Relaxed structures: Cmme Pb2OClF(001) on R-3c Al2O3(01-12)

2 cells of Pb2OClF(001) on 3 of Al2O3(01-12), with [110] along [20-2-1]; the film is strained by +4.0% and −1.9% in the plane and −0.4% along its normal. The learned potential PET-MAD placed the film on the substrate, for up to three pairs of terminations. DFT then relaxed up to 6 Å on each side of the interface, with the rest of the substrate held and the rest of the film rigid, and the same atoms of each slab alone.

The interface (60 Al, 16 Cl, 16 F, 106 O and 32 Pb atoms), relaxed in r2SCAN+rVV10:
230
Lattice="4.7491 5.1145 0 -9.4981 5.1145 0 0 0 53.76" pbc="T T F"
O -1.608 1.017 7.03
O -5.515 3.575 7.031
O -0.766 3.575 7.031
O -6.357 6.132 7.03
O -1.608 6.132 7.03
O -5.515 8.689 7.031
Al -0.135 0.123 7.438
Al -2.239 2.68 7.439
Al -4.884 5.237 7.438
Al -0.135 5.237 7.438
Al -6.988 7.795 7.439
Al -2.239 7.795 7.439
O 0.93 1.597 7.944
O -3.304 4.154 7.945
O 1.445 4.154 7.945
O -3.819 6.712 7.944
O 0.93 6.712 7.944
O -3.304 9.268 7.945
Al -4.731 3.032 8.72
Al 0.019 3.032 8.72
Al -7.141 5.589 8.72
Al -2.392 5.589 8.72
Al 2.357 5.589 8.72
Al -4.731 8.146 8.72
O -1.639 2.291 9.169
O -5.484 4.849 9.17
O -0.735 4.849 9.17
O 4.014 4.849 9.17
O -6.388 7.406 9.169
O -1.639 7.406 9.169
O -4.013 3.118 10.446
O 0.736 3.118 10.446
O -7.86 5.676 10.445
O -3.111 5.676 10.445
O 1.638 5.676 10.445
O -4.013 8.232 10.446
Al -2.373 2.348 10.832
Al -4.75 4.905 10.833
Al -0.001 4.905 10.833
Al -7.122 7.462 10.832
Al -2.373 7.463 10.832
Al -4.75 10.02 10.833
O -0.92 1.233 11.539
O -6.203 3.791 11.539
O -1.454 3.791 11.539
O 3.295 3.791 11.539
O -5.669 6.348 11.539
O -0.92 6.348 11.539
Al -4.749 2.676 12.247
Al 0 2.676 12.247
Al -7.124 5.233 12.247
Al -2.375 5.233 12.247
Al 2.375 5.233 12.247
Al -4.749 7.79 12.247
O -3.102 1.909 12.603
O 1.647 1.909 12.603
O -4.022 4.466 12.603
O 0.727 4.466 12.603
O -3.102 7.023 12.603
O -4.022 9.58 12.603
O -0.727 2.763 13.948
O -6.396 5.32 13.948
O -1.647 5.32 13.948
O 3.102 5.32 13.948
O -5.476 7.878 13.948
O -0.727 7.878 13.948
Al -2.374 1.996 14.303
Al -4.749 4.553 14.303
Al 0 4.553 14.303
Al -7.124 7.11 14.303
Al -2.374 7.11 14.303
Al -4.749 9.668 14.303
O -3.295 3.438 15.011
O 1.454 3.438 15.011
O -8.578 5.995 15.011
O -3.829 5.995 15.011
O 0.92 5.995 15.011
O -3.295 8.553 15.011
Al 0 2.323 15.719
Al -7.124 4.881 15.719
Al -2.374 4.881 15.719
Al 2.374 4.881 15.719
Al -4.749 7.438 15.719
Al 0 7.438 15.719
O -1.647 1.556 16.074
O -5.476 4.113 16.074
O -0.727 4.113 16.074
O -6.396 6.671 16.074
O -1.647 6.671 16.074
O -5.476 9.228 16.074
O -4.022 2.411 17.42
O 0.727 2.411 17.42
O -7.851 4.968 17.42
O -3.102 4.968 17.42
O 1.647 4.968 17.42
O -4.022 7.525 17.42
Al -2.375 1.643 17.775
Al -4.749 4.201 17.775
Al 0 4.201 17.775
Al -7.124 6.758 17.775
Al -2.374 6.758 17.775
Al -4.749 9.315 17.775
O -0.92 0.533 18.481
O -1.455 3.084 18.486
O -5.67 5.64 18.463
O -0.922 5.635 18.475
O -6.206 8.205 18.466
O -1.452 8.197 18.469
Al 0 1.977 19.199
Al -7.122 4.525 19.182
Al -2.371 4.522 19.2
Al 2.372 4.529 19.193
Al -4.752 7.081 19.165
Al 0.006 7.077 19.174
O -4.017 3.754 19.574
O 0.727 3.766 19.582
O -7.859 6.32 19.555
O -3.112 6.301 19.558
O 1.646 6.315 19.581
O -4.017 8.867 19.552
O -5.503 7.135 20.817
O -0.745 7.107 20.824
O -0.715 2.058 20.902
O -6.392 4.591 20.853
O -1.65 4.593 20.912
O 3.109 4.604 20.867
Al -2.356 1.286 21.304
Al 0.005 3.833 21.32
Al -4.752 3.861 21.282
Al -7.15 6.381 21.275
Al -2.395 6.383 21.263
Al -4.722 8.971 21.265
O -3.297 2.708 22.043
O -8.552 5.281 21.974
O -3.81 5.288 22.05
O -3.301 7.802 21.994
O 1.45 2.746 22.051
O 0.919 5.27 22.096
Al -4.867 6.762 22.506
Al -0.107 6.776 22.51
Al 2.516 4.183 22.625
Al -0.037 1.612 22.654
Al -7.033 4.169 22.655
Al -2.324 4.202 22.694
O -5.498 3.299 22.918
O -5.47 8.425 22.947
O -6.337 5.889 22.997
O 3.14 5.878 23.004
O -0.815 3.312 23.121
O -1.584 5.888 23.085
F 0.625 1.446 24.301
F -2.932 9.113 24.313
Cl -3.456 4.153 25.057
Pb -0.289 5.68 25.42
Pb -1.409 1.976 25.45
Cl 2.502 3.941 25.555
Pb -3.786 7.353 25.63
Pb -7.13 5.894 25.661
O -1.924 6.577 26.721
O -0.734 3.969 26.753
O 0.462 1.399 26.912
O -3.213 9.043 26.953
Pb -2.543 4.649 27.98
Cl 1.415 6.608 27.952
Pb 1.014 3.269 28.06
Cl -5.281 6.536 28.149
Pb -4.982 9.87 28.128
Pb -1.411 8.328 28.154
F 0.361 1.434 29.689
F -0.824 3.993 29.685
F -2.014 6.549 29.689
F -3.199 9.107 29.685
Pb -1.437 2.149 31.275
Cl -4.386 3.982 31.279
Cl 2.737 3.982 31.279
Pb -7.333 5.833 31.276
Pb -0.209 5.833 31.276
Pb -3.811 7.264 31.275
O 0.362 1.434 32.535
O -2.012 6.548 32.535
O -0.825 3.994 32.551
O -3.199 9.108 32.551
Pb 0.977 3.277 33.809
Pb -2.625 4.706 33.81
Cl -5.576 6.545 33.809
Cl 1.547 6.545 33.809
Pb -1.398 8.392 33.809
Pb -5 9.821 33.81
F 0.361 1.434 35.401
F -0.824 3.993 35.397
F -2.014 6.549 35.401
F -3.199 9.107 35.397
Pb -1.437 2.149 36.988
Cl -4.386 3.982 36.992
Cl 2.737 3.982 36.992
Pb -7.333 5.833 36.988
Pb -0.209 5.833 36.988
Pb -3.811 7.264 36.988
O 0.362 1.434 38.248
O -2.012 6.548 38.248
O -0.825 3.994 38.264
O -3.199 9.108 38.264
Pb 0.977 3.277 39.521
Pb -2.625 4.706 39.523
Cl -5.576 6.545 39.521
Cl 1.547 6.545 39.521
Pb -1.398 8.392 39.521
Pb -5 9.821 39.523
F 0.361 1.434 41.113
F -0.824 3.993 41.11
F -2.014 6.549 41.113
F -3.199 9.107 41.11
Pb -1.46 2.199 42.726
Cl -4.381 3.991 42.744
Cl 2.743 3.991 42.744
Pb -7.312 5.788 42.724
Pb -0.188 5.788 42.724
Pb -3.834 7.314 42.726
O 0.365 1.44 43.92
O -2.009 6.555 43.92
O -0.824 3.996 44.123
O -3.198 9.11 44.123
Cl -5.581 6.546 45.123
Cl 1.543 6.546 45.123
Pb 1.022 3.16 45.274
Pb -2.661 4.837 45.278
Pb 4.463 4.836 45.278
Pb -1.352 8.275 45.274
F 0.358 1.447 46.664
F -2.016 6.561 46.664

The strained slab of Cmme Pb2OClF(001) alone (16 Cl, 16 F, 16 O and 32 Pb atoms), relaxed in r2SCAN+rVV10:
80
Lattice="4.7491 5.1145 0 -9.4981 5.1145 0 0 0 35.84" pbc="T T F"
F 0.469 1.704 6.678
F -3.047 8.962 6.705
Pb -1.293 2.039 8.001
Pb -7.405 5.735 7.952
Pb -3.887 7.375 8.084
Cl -4.399 3.923 8.209
Cl 2.825 4.027 8.197
Pb -0.128 5.876 8.207
O -1.984 6.558 9.245
O -0.757 3.977 9.266
O 0.29 1.352 9.4
O -3.298 9.06 9.435
Pb -2.603 4.711 10.531
Cl 1.342 6.462 10.496
Pb 0.973 3.173 10.617
Pb -1.449 8.415 10.631
Cl -5.519 6.509 10.651
Pb -5.067 9.764 10.683
F 0.342 1.4 12.223
F -0.842 3.959 12.22
F -2.032 6.515 12.223
F -3.217 9.073 12.22
Pb -1.455 2.115 13.81
Cl -4.404 3.949 13.814
Cl 2.719 3.949 13.814
Pb -7.351 5.799 13.81
Pb -0.227 5.799 13.81
Pb -3.829 7.23 13.81
O 0.344 1.4 15.07
O -0.843 3.96 15.086
O -2.03 6.514 15.07
O -3.217 9.074 15.086
Pb 0.959 3.243 16.343
Pb -2.643 4.672 16.345
Cl -5.594 6.511 16.343
Cl 1.529 6.511 16.343
Pb -1.416 8.358 16.343
Pb -5.018 9.787 16.345
F 0.342 1.4 17.936
F -0.842 3.959 17.932
F -2.032 6.515 17.936
F -3.217 9.073 17.932
Pb -1.455 2.115 19.522
Cl -4.404 3.949 19.526
Cl 2.719 3.949 19.526
Pb -7.351 5.799 19.523
Pb -0.227 5.799 19.523
Pb -3.829 7.23 19.522
O 0.344 1.4 20.782
O -0.843 3.96 20.798
O -2.03 6.514 20.782
O -3.217 9.074 20.798
Pb 0.959 3.243 22.056
Pb -2.643 4.672 22.057
Cl -5.594 6.511 22.055
Cl 1.529 6.511 22.055
Pb -1.416 8.358 22.056
Pb -5.018 9.787 22.057
F 0.342 1.4 23.648
F -0.842 3.959 23.644
F -2.032 6.515 23.648
F -3.217 9.073 23.644
Pb -1.478 2.165 25.261
Cl -4.399 3.957 25.279
Cl 2.724 3.957 25.279
Pb -7.33 5.754 25.259
Pb -0.206 5.754 25.259
Pb -3.852 7.28 25.261
O 0.347 1.406 26.455
O -2.027 6.521 26.455
O -0.842 3.962 26.657
O -3.216 9.076 26.657
Cl -5.599 6.512 27.658
Cl 1.525 6.512 27.658
Pb 1.004 3.126 27.809
Pb -2.679 4.802 27.812
Pb 4.445 4.803 27.812
Pb -1.37 8.241 27.809
F 0.34 1.413 29.199
F -2.034 6.527 29.199
